Relaxed surfaces of CrV2SiNb4O20 (P2)

Miller indices refer to the conventional cell with roughly a = 9.3 Å, b = 4.0 Å, c = 9.3 Å, beta = 90.0°. A slab's termination, or an adsorbate's site, needn't be the most stable one. Unless it was free, the lattice is the bulk crystal's, which may come from another functional.

A (010) slab (3 Cr, 12 Nb, 60 O, 3 Si and 6 V atoms), relaxed in r2SCAN+rVV10 with the first 28 atoms held:
84
Lattice="9.3193 0 0 0.0058 9.3144 0 0 0 28.8209" pbc="T T F"
Nb 7.042 2.408 13.203
Nb 2.283 6.907 13.203
O 2.287 2.331 13.352
O 5.864 3.969 13.428
O 3.461 5.345 13.428
O 7.038 6.984 13.352
O 8.166 0.672 13.471
O 5.444 1.204 13.48
O 8.568 3.523 13.516
O 0.757 5.791 13.516
O 3.881 8.111 13.48
O 1.159 8.643 13.471
Cr 0 0 14.417
V 4.66 0 14.411
Si 0.003 4.657 14.412
V 4.663 4.657 14.405
O 3.44 0.76 15.34
O 1.125 3.883 15.309
O 8.2 5.431 15.309
O 5.885 8.554 15.34
O 0.667 1.151 15.36
O 3.966 3.453 15.381
O 5.36 5.861 15.381
O 8.658 8.163 15.36
O 7.048 2.32 15.469
O 2.277 6.995 15.469
Nb 2.316 2.415 15.618
Nb 7.009 6.9 15.618
O 7.112 2.31 7.267
O 2.214 7.005 7.267
Nb 7.058 2.405 8.952
Nb 2.267 6.909 8.952
O 5.793 3.932 9.212
O 3.532 5.383 9.212
O 8.182 0.659 9.294
O 5.44 1.143 9.276
O 8.559 3.551 9.329
O 0.766 5.764 9.329
O 3.885 8.171 9.276
O 1.143 8.656 9.294
Cr 0 0 10.247
V 4.66 0 10.225
Si 0.003 4.657 10.226
V 4.663 4.657 10.211
O 3.398 0.837 11.104
O 1.12 3.826 11.102
O 8.205 5.488 11.102
O 5.928 8.478 11.104
O 0.698 1.163 11.175
O 3.877 3.474 11.185
O 5.449 5.84 11.185
O 8.627 8.151 11.175
O 7.047 2.316 11.448
O 2.278 6.999 11.448
Nb 2.306 2.405 11.608
Nb 7.019 6.909 11.608
Nb 7.04 2.411 17.212
Nb 2.286 6.904 17.212
O 2.288 2.322 17.373
O 7.037 6.992 17.373
O 5.879 3.932 17.59
O 3.446 5.383 17.59
O 8.193 0.757 17.692
O 5.547 1.221 17.713
O 8.531 3.507 17.728
O 0.794 5.808 17.728
O 3.778 8.094 17.713
O 1.132 8.557 17.692
Cr 0 0 18.626
V 4.66 0 18.599
Si 0.003 4.657 18.597
V 4.663 4.657 18.56
O 3.514 0.775 19.549
O 1.108 3.89 19.493
O 8.217 5.425 19.493
O 5.811 8.539 19.549
O 0.718 1.096 19.578
O 3.992 3.486 19.558
O 5.333 5.829 19.558
O 8.608 8.218 19.578
Nb 2.318 2.439 19.869
Nb 7.007 6.875 19.869
O 2.282 2.388 21.557
O 7.043 6.926 21.557

A (010) slab (5 Cr, 20 Nb, 100 O, 5 Si and 10 V atoms), relaxed in r2SCAN+rVV10 with the first 52 atoms held:
140
Lattice="9.3193 0 0 0.0058 9.3144 0 0 0 36.8997" pbc="T T F"
O 3.44 0.76 15.34
O 1.125 3.883 15.309
O 8.2 5.431 15.309
O 5.885 8.554 15.34
O 0.667 1.151 15.36
O 3.966 3.453 15.381
O 5.36 5.861 15.381
O 8.658 8.163 15.36
O 7.048 2.32 15.469
O 2.277 6.995 15.469
Nb 2.316 2.415 15.618
Nb 7.009 6.9 15.618
Nb 7.042 2.408 17.242
Nb 2.283 6.907 17.242
O 2.287 2.331 17.392
O 7.038 6.984 17.392
O 8.166 0.672 17.51
O 5.444 1.204 17.519
O 5.864 3.969 17.468
O 3.461 5.345 17.468
O 3.881 8.111 17.519
O 1.159 8.643 17.51
O 8.568 3.523 17.556
O 0.757 5.791 17.556
V 4.663 4.657 18.444
Cr 0 0 18.456
V 4.66 0 18.45
Si 0.003 4.657 18.452
O 1.125 3.883 19.348
O 8.2 5.431 19.348
O 3.44 0.76 19.379
O 0.667 1.151 19.399
O 3.966 3.453 19.421
O 5.36 5.861 19.421
O 8.658 8.163 19.399
O 5.885 8.554 19.379
O 7.048 2.32 19.508
O 2.277 6.995 19.508
Nb 2.316 2.415 19.657
Nb 7.009 6.9 19.657
Nb 7.042 2.408 21.282
Nb 2.283 6.907 21.282
O 2.287 2.331 21.431
O 7.038 6.984 21.431
O 8.166 0.672 21.55
O 5.864 3.969 21.507
O 3.461 5.345 21.507
O 1.159 8.643 21.55
O 5.444 1.204 21.559
O 8.568 3.523 21.595
O 0.757 5.791 21.595
O 3.881 8.111 21.559
O 7.117 2.288 7.259
O 2.208 7.026 7.259
Nb 7.059 2.402 8.944
Nb 2.266 6.912 8.944
O 5.788 3.926 9.192
O 3.537 5.389 9.192
O 8.184 0.658 9.301
O 5.442 1.138 9.28
O 8.557 3.554 9.318
O 0.768 5.761 9.318
O 3.883 8.176 9.28
O 1.141 8.656 9.301
V 4.66 0 10.231
Si 0.003 4.657 10.217
V 4.663 4.657 10.193
Cr 0 0 10.256
O 3.396 0.843 11.108
O 1.118 3.823 11.094
O 8.207 5.491 11.094
O 5.929 8.471 11.108
O 0.7 1.164 11.184
O 3.87 3.478 11.167
O 5.455 5.836 11.167
O 8.625 8.151 11.184
O 7.048 2.316 11.414
O 2.277 6.998 11.414
Nb 2.307 2.409 11.615
Nb 7.018 6.905 11.615
Nb 7.042 2.41 13.167
Nb 2.283 6.904 13.167
O 5.439 1.185 13.449
O 2.3 2.353 13.365
O 5.846 3.967 13.403
O 3.479 5.348 13.403
O 7.025 6.961 13.365
O 3.886 8.13 13.449
O 8.174 0.67 13.456
O 8.57 3.536 13.492
O 0.755 5.778 13.492
O 1.151 8.645 13.456
Cr 0 0 14.413
V 4.66 0 14.405
Si 0.003 4.657 14.407
V 4.663 4.657 14.399
Cr 0 0 22.5
V 4.66 0 22.495
Si 0.003 4.657 22.497
V 4.663 4.657 22.489
O 3.46 0.758 23.448
O 1.112 3.887 23.414
O 8.213 5.427 23.414
O 5.866 8.557 23.448
O 0.669 1.14 23.456
O 7.051 2.346 23.535
O 3.969 3.467 23.483
O 5.356 5.847 23.483
O 2.274 6.969 23.535
O 8.656 8.175 23.456
Nb 2.316 2.418 23.733
Nb 7.009 6.896 23.733
Nb 7.04 2.417 25.284
Nb 2.285 6.897 25.284
O 2.288 2.323 25.485
O 7.037 6.991 25.485
O 5.88 3.931 25.682
O 3.445 5.384 25.682
O 8.197 0.764 25.764
O 5.554 1.222 25.786
O 8.528 3.508 25.82
O 0.797 5.806 25.82
O 3.771 8.092 25.786
O 1.128 8.55 25.764
Cr 0 0 26.698
V 4.66 0 26.669
Si 0.003 4.657 26.689
V 4.663 4.657 26.653
O 3.52 0.777 27.622
O 1.105 3.887 27.587
O 8.22 5.427 27.587
O 5.805 8.538 27.622
O 0.722 1.092 27.653
O 3.99 3.488 27.651
O 5.335 5.826 27.651
O 8.603 8.223 27.653
Nb 2.317 2.437 27.957
Nb 7.008 6.878 27.957
O 2.282 2.372 29.644
O 7.043 6.943 29.644
